Relaxed structures: P4/mbm Nb3Si2(100) on P42/mnm IrO2(100)

3 cells of Nb3Si2(100) on 5 of IrO2(100), with [01-1] along [012]; the film is strained by +2.4% and −2.2% in the plane and +0.1% along its normal. The learned potential PET-MAD placed the film on the substrate, for up to three pairs of terminations. DFT then relaxed up to 6 Å on each side of the interface, with the rest of the substrate held and the rest of the film rigid, and the same atoms of each slab alone.

The interface (30 Ir, 36 Nb, 60 O and 24 Si atoms), relaxed in r2SCAN+rVV10:
150
Lattice="-6.3177 4.4701 0 -3.1588 -8.9403 0 0 0 40.32" pbc="T T F"
O -3.161 -7.278 6.845
O -6.319 -2.808 6.845
O -3.161 -2.808 6.845
O -6.319 1.662 6.845
O -3.161 1.662 6.845
Ir -4.742 -6.741 7.847
Ir -7.901 -2.271 7.847
Ir -4.742 -2.271 7.847
Ir -1.583 -2.271 7.847
Ir -4.742 2.199 7.847
O -6.321 -5.817 8.697
O -3.162 -5.817 8.697
O -6.321 -1.347 8.697
O -3.162 -1.347 8.697
O -6.321 3.123 8.697
O -7.897 -3.579 9.246
O -4.738 -3.579 9.246
O -1.579 -3.579 9.246
O -4.738 0.891 9.246
O -1.579 0.891 9.246
Ir -3.158 -8.931 10.089
Ir -6.317 -4.461 10.089
Ir -3.158 -4.461 10.089
Ir -6.317 0.009 10.089
Ir -3.158 0.009 10.089
O -7.897 -5.327 10.96
O -4.738 -5.327 10.96
O -7.897 -0.857 10.96
O -4.738 -0.857 10.96
O -1.579 -0.857 10.96
O -3.159 -7.562 11.48
O -6.318 -3.092 11.48
O -3.159 -3.092 11.48
O -6.318 1.378 11.48
O -3.159 1.378 11.48
Ir -4.738 -6.705 12.347
Ir -7.897 -2.235 12.347
Ir -4.738 -2.235 12.347
Ir -1.579 -2.235 12.347
Ir -4.738 2.235 12.347
O -6.318 -5.85 13.201
O -3.159 -5.85 13.201
O -6.318 -1.38 13.201
O -3.159 -1.38 13.201
O -6.318 3.09 13.201
O -7.897 -3.615 13.727
O -4.738 -3.615 13.727
O -1.579 -3.615 13.727
O -4.738 0.855 13.727
O -1.579 0.855 13.727
Ir -3.158 -8.932 14.596
Ir -6.327 -4.47 14.574
Ir -3.152 -4.487 14.569
Ir -6.322 0.002 14.586
Ir -3.152 0.003 14.589
O -7.898 -5.339 15.4
O -4.734 -5.31 15.432
O -7.885 -0.867 15.45
O -4.745 -0.862 15.425
O -1.587 -0.899 15.426
O -3.144 -3.141 15.936
O -3.14 -7.527 15.995
O -6.367 -3.116 15.966
O -6.309 1.353 15.984
O -3.15 1.394 15.977
Ir -4.744 -2.292 16.718
Ir -4.734 -6.648 16.834
Ir -4.742 2.271 16.814
Ir -1.584 -2.291 16.85
Ir -7.882 -2.202 16.899
O -6.333 3.147 17.552
O -6.338 -5.788 17.686
O -3.139 -5.79 17.737
O -3.239 -1.536 17.771
O -6.169 -1.5 17.98
O -4.697 -3.717 18.218
O -1.672 0.876 18.164
O -4.836 1.11 18.34
O -1.564 -3.452 18.508
O -7.922 -3.432 18.498
Ir -0.118 0.026 19.047
Ir -6.277 -4.446 19.231
Ir -3.301 0.284 19.196
Ir -3.186 -4.451 19.307
Nb -4.683 -1.966 19.254
O -1.745 -0.978 19.689
Ir -6.439 0.95 19.842
O -4.743 -5.531 20.064
O -7.897 -5.269 20.086
O -8.078 -1.142 20.146
O -4.878 -0.207 20.413
Nb -8.234 -2.981 20.589
Nb -1.569 0.377 21.095
Si -3.771 -3.37 21.491
Si -7.027 2.337 21.584
Si -7.19 -5.197 21.674
Nb -7.784 -0.114 21.933
Nb -4.563 1.193 21.926
Nb -4.617 -5.984 22.133
Nb -6.122 -3.171 22.958
Nb -2.882 -1.641 23.155
Nb -6.109 4.251 23.185
Si -8.653 -2.153 23.264
Si -5.477 -0.678 23.297
Si -2.374 0.931 23.442
Nb -3.49 -4.348 24.124
Nb -6.656 -5.802 24.215
Nb -6.642 1.593 24.18
Si -7.798 -3.571 25.047
Si -4.666 -2.128 25.021
Si -1.493 -0.622 25.086
Nb -7.196 -1.061 25.315
Nb -4.009 -7.043 25.411
Nb -4.055 0.406 25.376
Nb -5.609 -4.05 26.406
Nb -2.45 -2.56 26.406
Nb -5.609 3.4 26.406
Si -6.244 -6.579 26.709
Si -3.085 -5.089 26.709
Si -6.244 0.871 26.709
Nb -8.231 -2.844 27.561
Nb -5.072 -1.354 27.561
Nb -1.913 0.136 27.561
Si -7.06 -5.069 28.414
Si -3.901 -3.579 28.414
Si -0.742 -2.089 28.414
Nb -4.531 -6.118 28.698
Nb -7.69 -0.158 28.698
Nb -4.531 1.332 28.698
Nb -9.276 -4.596 29.719
Nb -6.117 -3.106 29.719
Nb -2.958 -1.616 29.719
Si -8.63 -2.102 30.084
Si -5.472 -0.612 30.084
Si -2.313 0.878 30.084
Nb -6.65 -5.817 30.894
Nb -3.491 -4.327 30.894
Nb -6.65 1.633 30.894
Si -7.824 -3.559 31.855
Si -4.665 -2.069 31.855
Si -1.506 -0.579 31.855
Nb -4.041 -6.997 32.015
Nb -7.199 -1.036 32.015
Nb -4.041 0.454 32.015
Nb -5.511 -4.224 32.897
Nb -2.352 -2.734 32.897
Nb -5.511 3.227 32.897
Si -6.257 -6.584 33.461
Si -3.098 -5.094 33.461
Si -6.257 0.866 33.461

The strained slab of P4/mbm Nb3Si2(100) alone (36 Nb and 24 Si atoms), relaxed in r2SCAN+rVV10:
60
Lattice="-6.3177 4.4701 0 -3.1588 -8.9403 0 0 0 25.6" pbc="T T F"
Nb -8.231 -2.851 6.555
Nb -5.083 -1.363 6.554
Nb -1.921 0.128 6.555
Si -7.008 -5.126 7.039
Si -3.848 -3.634 7.039
Si -7.007 2.326 7.04
Nb -4.507 -6.099 7.719
Nb -7.666 -0.138 7.721
Nb -4.507 1.351 7.719
Nb -9.268 -4.591 8.478
Nb -6.11 -3.101 8.478
Nb -2.95 -1.611 8.478
Si -8.611 -2.103 8.939
Si -5.452 -0.614 8.94
Si -2.293 0.877 8.939
Nb -6.618 -5.853 9.699
Nb -3.459 -4.363 9.699
Nb -6.618 1.597 9.699
Si -7.77 -3.655 10.563
Si -4.611 -2.165 10.563
Si -1.452 -0.675 10.563
Nb -3.965 -7.11 10.925
Nb -7.125 -1.15 10.925
Nb -3.966 0.34 10.925
Nb -5.56 -4.104 11.93
Nb -2.401 -2.614 11.93
Nb -5.56 3.346 11.93
Si -6.195 -6.632 12.233
Si -3.036 -5.142 12.233
Si -6.195 0.818 12.233
Nb -8.182 -2.898 13.086
Nb -5.023 -1.408 13.086
Nb -1.864 0.082 13.086
Si -7.011 -5.123 13.939
Si -3.852 -3.633 13.939
Si -7.011 2.328 13.939
Nb -4.482 -6.172 14.223
Nb -7.641 -0.211 14.223
Nb -4.482 1.279 14.223
Nb -6.068 -3.159 15.244
Nb -2.909 -1.669 15.244
Nb -6.068 4.291 15.244
Si -8.581 -2.155 15.609
Si -5.423 -0.665 15.609
Si -2.264 0.825 15.609
Nb -6.601 -5.871 16.419
Nb -3.442 -4.381 16.419
Nb -6.601 1.579 16.419
Si -7.775 -3.613 17.38
Si -4.616 -2.123 17.38
Si -1.457 -0.633 17.38
Nb -3.991 -7.05 17.54
Nb -7.15 -1.09 17.54
Nb -3.991 0.4 17.54
Nb -5.462 -4.277 18.422
Nb -2.303 -2.787 18.422
Nb -5.462 3.173 18.422
Si -6.208 -6.637 18.986
Si -3.049 -5.147 18.986
Si -6.208 0.813 18.986

The interface (30 Ir, 36 Nb, 60 O and 24 Si atoms), relaxed in r2SCAN+rVV10:
150
Lattice="-6.3177 4.4701 0 -3.1588 -8.9403 0 0 0 40.32" pbc="T T F"
O -3.161 -7.278 7.098
O -6.319 -2.808 7.098
O -3.161 -2.808 7.098
O -6.319 1.662 7.098
O -3.161 1.662 7.098
Ir -4.742 -6.741 8.1
Ir -7.901 -2.271 8.1
Ir -4.742 -2.271 8.1
Ir -1.583 -2.271 8.1
Ir -4.742 2.199 8.1
O -6.321 -5.817 8.95
O -3.162 -5.817 8.95
O -6.321 -1.347 8.95
O -3.162 -1.347 8.95
O -6.321 3.123 8.95
O -7.897 -3.579 9.499
O -4.738 -3.579 9.499
O -1.579 -3.579 9.499
O -4.738 0.891 9.499
O -1.579 0.891 9.499
Ir -3.158 -8.931 10.343
Ir -6.317 -4.461 10.343
Ir -3.158 -4.461 10.343
Ir -6.317 0.009 10.343
Ir -3.158 0.009 10.343
O -7.897 -5.327 11.213
O -4.738 -5.327 11.213
O -7.897 -0.857 11.213
O -4.738 -0.857 11.213
O -1.579 -0.857 11.213
O -3.159 -7.562 11.733
O -6.318 -3.092 11.733
O -3.159 -3.092 11.733
O -6.318 1.378 11.733
O -3.159 1.378 11.733
Ir -4.738 -6.705 12.6
Ir -7.897 -2.235 12.6
Ir -4.738 -2.235 12.6
Ir -1.579 -2.235 12.6
Ir -4.738 2.235 12.6
O -6.318 -5.85 13.455
O -3.159 -5.85 13.455
O -6.318 -1.38 13.455
O -3.159 -1.38 13.455
O -6.318 3.09 13.455
O -7.897 -3.615 13.98
O -4.738 -3.615 13.98
O -1.579 -3.615 13.98
O -4.738 0.855 13.98
O -1.579 0.855 13.98
Ir -6.321 -4.473 14.826
Ir -3.154 -4.459 14.834
Ir -6.314 0.004 14.845
Ir -3.161 -0.007 14.844
Ir -6.323 4.452 14.835
O -7.913 -5.388 15.647
O -4.744 -5.338 15.615
O -7.892 -0.889 15.629
O -4.726 -0.874 15.674
O -1.583 -0.911 15.688
O -3.164 -7.596 16.219
O -6.301 -3.12 16.235
O -3.136 -3.123 16.276
O -6.324 1.318 16.308
O -3.193 1.344 16.255
Ir -4.76 -6.668 16.994
Ir -7.898 -2.231 17.029
Ir -4.717 -2.221 17.076
Ir -4.765 2.257 17.122
Ir -1.557 -2.235 17.152
O -6.358 -5.692 17.741
O -3.154 -5.709 17.685
O -6.319 -1.28 17.766
O -3.124 -1.317 17.946
O -6.335 3.141 17.985
O -1.573 1.012 18.438
O -4.771 -3.47 18.553
O -7.904 -3.443 18.567
O -1.496 -3.469 18.829
O -4.714 1.134 18.885
Ir -3.217 -4.485 19.274
Ir -6.377 -4.392 19.355
Ir -6.174 -0.136 19.382
Ir -3.32 -8.669 19.525
Ir -2.94 0.138 19.455
O -4.808 -5.623 19.612
O -8.046 -1.168 20.132
O -4.465 -1.207 20.25
O -8.023 -5.152 20.404
Si -2.503 -6.97 20.994
Nb -4.423 1.894 20.959
Nb -1.419 -3.784 21.206
O -2.237 -2.023 21.191
Si -1.868 1.069 21.322
Nb -4.611 -5.16 21.471
Si -5.284 -0.479 21.568
Nb -7.146 -4.155 22.141
Nb -3.928 -2.562 22.179
Nb -0.771 -1.045 22.232
Si -6.075 -6.37 23.113
Si -5.974 1.227 23.09
Si -2.74 -4.805 23.177
Nb -3.493 -7.279 23.52
Nb -6.596 -1.336 23.587
Nb -3.477 0.114 23.556
Nb -5.035 -4.398 24.524
Nb -5.041 3.101 24.525
Nb -1.849 -2.877 24.573
Si -7.535 -3.358 24.742
Si -4.368 -1.907 24.771
Si -1.214 -0.367 24.773
Nb -5.572 -7.092 25.643
Nb -5.548 0.369 25.626
Nb -2.408 -5.592 25.674
Si -6.733 -4.849 26.511
Si -3.574 -3.359 26.511
Si -6.732 2.601 26.511
Nb -2.938 -8.28 26.814
Nb -6.097 -2.32 26.814
Nb -2.938 -0.83 26.814
Nb -4.518 -5.301 27.866
Nb -1.359 -3.811 27.866
Nb -4.518 2.149 27.866
Si -8.311 -1.869 28.169
Si -5.152 -0.379 28.169
Si -1.994 1.111 28.169
Nb -7.141 -4.104 29.004
Nb -3.982 -2.614 29.004
Nb -0.824 -1.124 29.004
Si -5.966 -6.351 29.876
Si -2.807 -4.861 29.876
Si -5.966 1.099 29.876
Nb -3.439 -7.365 30.141
Nb -6.598 -1.405 30.141
Nb -3.439 0.085 30.141
Nb -5.051 -4.347 31.149
Nb -1.892 -2.857 31.149
Nb -5.051 3.104 31.149
Si -7.551 -3.333 31.488
Si -4.392 -1.843 31.488
Si -1.233 -0.353 31.488
Nb -5.554 -7.057 32.386
Nb -2.395 -5.567 32.386
Nb -5.553 0.393 32.386
Si -6.814 -4.825 33.243
Si -3.655 -3.335 33.243
Si -6.814 2.625 33.243
Nb -2.983 -8.183 33.29
Nb -6.141 -2.223 33.29
Nb -2.983 -0.733 33.29

The strained slab of P4/mbm Nb3Si2(100) alone (36 Nb and 24 Si atoms), relaxed in r2SCAN+rVV10:
60
Lattice="-6.3177 4.4701 0 -3.1588 -8.9403 0 0 0 25.6" pbc="T T F"
Nb -4.884 -5.288 6.836
Nb -1.725 -3.798 6.836
Nb -4.884 2.163 6.836
Si -2.367 -6.439 6.851
Si -5.526 -0.479 6.851
Si -2.367 1.011 6.851
Nb -7.441 -4.191 7.711
Nb -4.282 -2.701 7.711
Nb -1.123 -1.21 7.711
Si -6.288 -6.431 8.606
Si -3.129 -4.941 8.606
Si -6.287 1.02 8.606
Nb -3.796 -7.438 8.984
Nb -6.955 -1.478 8.984
Nb -3.796 0.012 8.984
Nb -5.338 -4.496 9.983
Nb -2.179 -3.006 9.983
Nb -5.338 2.954 9.983
Si -7.86 -3.486 10.238
Si -4.701 -1.996 10.238
Si -1.542 -0.506 10.238
Nb -2.72 -5.711 11.116
Nb -5.878 0.249 11.116
Nb -2.72 1.739 11.116
Si -7.05 -4.967 11.972
Si -3.891 -3.477 11.972
Si -0.733 -1.987 11.972
Nb -3.255 -8.399 12.275
Nb -6.414 -2.438 12.275
Nb -3.255 -0.948 12.275
Nb -4.836 -5.419 13.328
Nb -1.677 -3.929 13.328
Nb -4.836 2.031 13.328
Si -2.311 -6.458 13.631
Si -5.47 -0.498 13.631
Si -2.311 0.992 13.631
Nb -7.459 -4.223 14.466
Nb -4.3 -2.733 14.466
Nb -1.141 -1.243 14.466
Si -6.284 -6.469 15.338
Si -3.125 -4.979 15.338
Si -6.284 0.981 15.338
Nb -3.757 -7.483 15.602
Nb -6.915 -1.523 15.602
Nb -3.757 -0.033 15.602
Nb -5.369 -4.465 16.611
Nb -2.21 -2.975 16.611
Nb -5.369 2.985 16.611
Si -7.868 -3.452 16.949
Si -4.709 -1.962 16.949
Si -1.551 -0.472 16.949
Nb -2.712 -5.686 17.847
Nb -5.871 0.275 17.847
Nb -2.712 1.765 17.847
Si -7.132 -4.943 18.704
Si -3.973 -3.453 18.704
Si -0.814 -1.963 18.704
Nb -3.3 -8.301 18.752
Nb -6.459 -2.341 18.752
Nb -3.3 -0.851 18.752

The interface (30 Ir, 36 Nb, 60 O and 24 Si atoms), relaxed in r2SCAN+rVV10:
150
Lattice="-6.3177 4.4701 0 -3.1588 -8.9403 0 0 0 40.32" pbc="T T F"
O -3.161 -7.278 6.979
O -6.319 -2.808 6.979
O -3.161 -2.808 6.979
O -6.319 1.662 6.979
O -3.161 1.662 6.979
Ir -4.742 -6.741 7.981
Ir -7.901 -2.271 7.981
Ir -4.742 -2.271 7.981
Ir -1.583 -2.271 7.981
Ir -4.742 2.199 7.981
O -6.321 -5.817 8.83
O -3.162 -5.817 8.83
O -6.321 -1.347 8.83
O -3.162 -1.347 8.83
O -6.321 3.123 8.83
O -7.897 -3.579 9.379
O -4.738 -3.579 9.379
O -1.579 -3.579 9.379
O -4.738 0.891 9.379
O -1.579 0.891 9.379
Ir -3.158 -8.931 10.223
Ir -6.317 -4.461 10.223
Ir -3.158 -4.461 10.223
Ir -6.317 0.009 10.223
Ir -3.158 0.009 10.223
O -7.897 -5.327 11.093
O -4.738 -5.327 11.093
O -7.897 -0.857 11.093
O -4.738 -0.857 11.093
O -1.579 -0.857 11.093
O -3.159 -7.562 11.613
O -6.318 -3.092 11.613
O -3.159 -3.092 11.613
O -6.318 1.378 11.613
O -3.159 1.378 11.613
Ir -4.738 -6.705 12.48
Ir -7.897 -2.235 12.48
Ir -4.738 -2.235 12.48
Ir -1.579 -2.235 12.48
Ir -4.738 2.235 12.48
O -6.318 -5.85 13.335
O -3.159 -5.85 13.335
O -6.318 -1.38 13.335
O -3.159 -1.38 13.335
O -6.318 3.09 13.335
O -7.897 -3.615 13.86
O -4.738 -3.615 13.86
O -1.579 -3.615 13.86
O -4.738 0.855 13.86
O -1.579 0.855 13.86
Ir -6.318 -4.475 14.714
Ir -3.159 -4.47 14.716
Ir -6.316 -0.001 14.722
Ir -3.163 -0.004 14.718
Ir -0.003 -0.004 14.712
O -4.74 -5.355 15.53
O -7.9 -0.915 15.493
O -4.737 -0.892 15.548
O -1.579 -0.872 15.549
O -7.905 -5.331 15.551
O -3.167 -7.62 16.13
O -6.3 -3.15 16.135
O -3.138 -3.121 16.146
O -6.33 1.365 16.144
O -3.183 1.363 16.117
Ir -4.747 -6.704 16.933
Ir -7.893 -2.232 16.911
Ir -4.724 -2.242 16.964
Ir -1.584 -2.183 16.988
Ir -4.751 2.278 16.962
O -3.146 -5.759 17.633
O -6.334 -1.281 17.621
O -6.319 -5.744 17.709
O -3.167 -1.266 17.759
O -6.319 3.199 17.806
O -1.58 0.881 18.42
O -4.73 0.988 18.403
O -4.699 -3.526 18.473
O -1.605 -3.404 18.54
O -7.868 -3.352 18.676
Ir -6.287 0.032 19.102
Ir -3.14 -4.501 19.178
Ir -6.268 -4.486 19.309
Ir -3.165 0.064 19.346
Ir -3.2 -8.905 19.441
O -4.702 -5.81 19.761
O -4.746 -1.171 19.785
O -7.902 -5.546 19.932
O -7.846 -1.064 19.909
O -1.681 -1.029 20.199
Si -7.726 -2.716 20.347
Si -4.848 -7.408 20.631
Si -5.122 -0.286 21.151
Nb -7.668 0.56 21.413
Nb -4.376 2.15 21.387
Nb -4.504 -4.97 21.591
Nb -2.555 -0.727 22.113
Nb -9.173 -3.643 22.38
Nb -6.012 -2.327 22.474
Si -6.58 2.696 22.623
Si -6.767 -4.753 22.717
Si -3.426 -3.064 22.659
Nb -5.428 -6.953 23.357
Nb -2.347 -5.413 23.469
Nb -5.462 0.473 23.521
Si -4.284 -1.679 24.345
Si -1.148 -0.242 24.301
Si -7.505 -3.194 24.365
Nb -4.945 -4.198 24.721
Nb -1.769 -2.745 24.717
Nb -4.957 3.205 24.727
Nb -3.387 -7.233 25.72
Nb -6.541 -1.274 25.747
Nb -3.362 0.226 25.72
Si -5.871 -6.211 25.967
Si -2.724 -4.714 26.008
Si -5.883 1.233 26.018
Nb -7.058 -3.974 26.866
Nb -3.9 -2.484 26.866
Nb -0.741 -0.994 26.866
Si -8.229 -1.749 27.72
Si -5.071 -0.259 27.72
Si -1.912 1.231 27.72
Nb -4.435 -5.18 28.022
Nb -7.594 0.781 28.022
Nb -4.435 2.271 28.022
Nb -9.162 -3.719 29.02
Nb -6.004 -2.229 29.02
Nb -2.845 -0.739 29.02
Si -6.642 -4.737 29.376
Si -3.483 -3.247 29.376
Si -6.642 2.714 29.376
Nb -5.486 -6.936 30.24
Nb -2.327 -5.446 30.24
Nb -5.486 0.514 30.24
Si -7.484 -3.198 30.982
Si -4.325 -1.708 30.982
Si -1.166 -0.218 30.982
Nb -4.956 -4.226 31.457
Nb -1.797 -2.736 31.457
Nb -4.956 3.224 31.457
Nb -3.372 -7.211 32.249
Nb -6.531 -1.25 32.249
Nb -3.372 0.24 32.249
Si -5.852 -6.245 32.902
Si -2.693 -4.755 32.902
Si -5.852 1.205 32.902
Nb -7.096 -3.952 33.335
Nb -3.937 -2.462 33.335
Nb -0.779 -0.972 33.335

The strained slab of P4/mbm Nb3Si2(100) alone (36 Nb and 24 Si atoms), relaxed in r2SCAN+rVV10:
60
Lattice="-6.3177 4.4701 0 -3.1588 -8.9403 0 0 0 25.6" pbc="T T F"
Si -8.287 -1.761 6.596
Si -5.128 -0.271 6.596
Si -1.969 1.219 6.596
Nb -4.375 -5.381 7.177
Nb -7.534 0.58 7.177
Nb -4.375 2.07 7.177
Nb -6.049 -2.193 8.05
Nb -2.891 -8.154 8.05
Nb -2.89 -0.704 8.05
Si -6.696 -4.699 8.158
Si -3.537 -3.209 8.158
Si -6.696 2.751 8.157
Nb -5.507 -6.971 9.167
Nb -2.348 -5.481 9.167
Nb -5.507 0.479 9.167
Si -7.485 -3.259 9.967
Si -4.327 -1.769 9.967
Si -1.168 -0.279 9.968
Nb -4.986 -4.257 10.345
Nb -1.828 -2.767 10.344
Nb -4.987 3.193 10.344
Nb -3.392 -7.27 11.368
Nb -6.551 -1.309 11.367
Nb -3.392 0.181 11.368
Si -5.924 -6.223 11.662
Si -2.764 -4.733 11.662
Si -5.923 1.227 11.662
Nb -7.089 -3.995 12.511
Nb -3.93 -2.505 12.511
Nb -0.771 -1.015 12.511
Si -8.26 -1.77 13.364
Si -5.101 -0.28 13.364
Si -1.942 1.21 13.364
Nb -4.466 -5.201 13.667
Nb -7.625 0.76 13.667
Nb -4.466 2.25 13.667
Nb -9.193 -3.74 14.665
Nb -6.034 -2.25 14.665
Nb -2.875 -0.76 14.665
Si -6.673 -4.758 15.02
Si -3.514 -3.268 15.02
Si -6.673 2.693 15.02
Nb -5.517 -6.957 15.885
Nb -2.358 -5.467 15.885
Nb -5.517 0.493 15.885
Si -7.514 -3.219 16.627
Si -4.355 -1.729 16.627
Si -1.196 -0.239 16.627
Nb -4.987 -4.247 17.102
Nb -1.828 -2.757 17.102
Nb -4.987 3.203 17.102
Nb -3.402 -7.232 17.893
Nb -6.561 -1.271 17.893
Nb -3.402 0.219 17.893
Si -5.882 -6.266 18.547
Si -2.723 -4.776 18.547
Si -5.882 1.184 18.547
Nb -7.127 -3.973 18.979
Nb -3.968 -2.483 18.979
Nb -0.809 -0.993 18.979
